Crystal record: W2TlInO2Br8 (P-1)

This crystal was derived from WTlOBr4 (C2/m; itself a constructed crystal) by replacing 50% of the Tl by In in an ordered pattern.

Method
We optimised the atoms and lattice with plane-wave r2SCAN+rVV10 in VASP, keeping the symmetry.

Computing times, on virtual CPUs of a shared Intel Xeon server
Method | k-points | One run
r2SCAN+rVV10 (VASP) | 5×5×4 | 6 min on 16 CPUs
One run is the wall time to compute the 14-atom cell from scratch, at fixed geometry with those k-points, plus any analysis of its bands, orbitals and charges, which differs between methods.

The formation energy's elemental references include the Br2 molecule. The density of states is a broadened average over interpolated bands, and can be 20% or more from the value at the Fermi level itself. The k-mesh alone can make changes of about 3% in the density of states, so its trend here is hardly resolved.

Structure
data_W2TlInO2Br8
_symmetry_space_group_name_H-M 'P-1'
_symmetry_Int_Tables_number 2
_cell_length_a 6.749
_cell_length_b 7.581
_cell_length_c 8.591
_cell_angle_alpha 63.84
_cell_angle_beta 66.94
_cell_angle_gamma 73.69
loop_
_atom_site_label
_atom_site_fract_x
_atom_site_fract_y
_atom_site_fract_z
O1 0.0004 0.747 0.5058
Br1 0.2919 0.0741 0.1933
Br2 0.2918 0.5867 0.1931
Br3 0.7209 0.1447 0.3351
Br4 0.2805 0.3408 0.6633
W1 0 0 0.5
W2 0 0.5 0.5
In1 0 0 0
Tl1 0 0.5 0

Properties
Formation energy (eV/atom): r2SCAN+rVV10 gives −1.180
Volume per atom (Å³): r2SCAN+rVV10 gives 25.71
Density of states within 0.4 eV of E_F (states/eV per atom): r2SCAN+rVV10 gives 0.54

It has no band gap in r2SCAN+rVV10, and the states at the Fermi level are mainly W d and Br p. The hybrid HSE06 in the program VASP has no result, as it failed a test of convergence.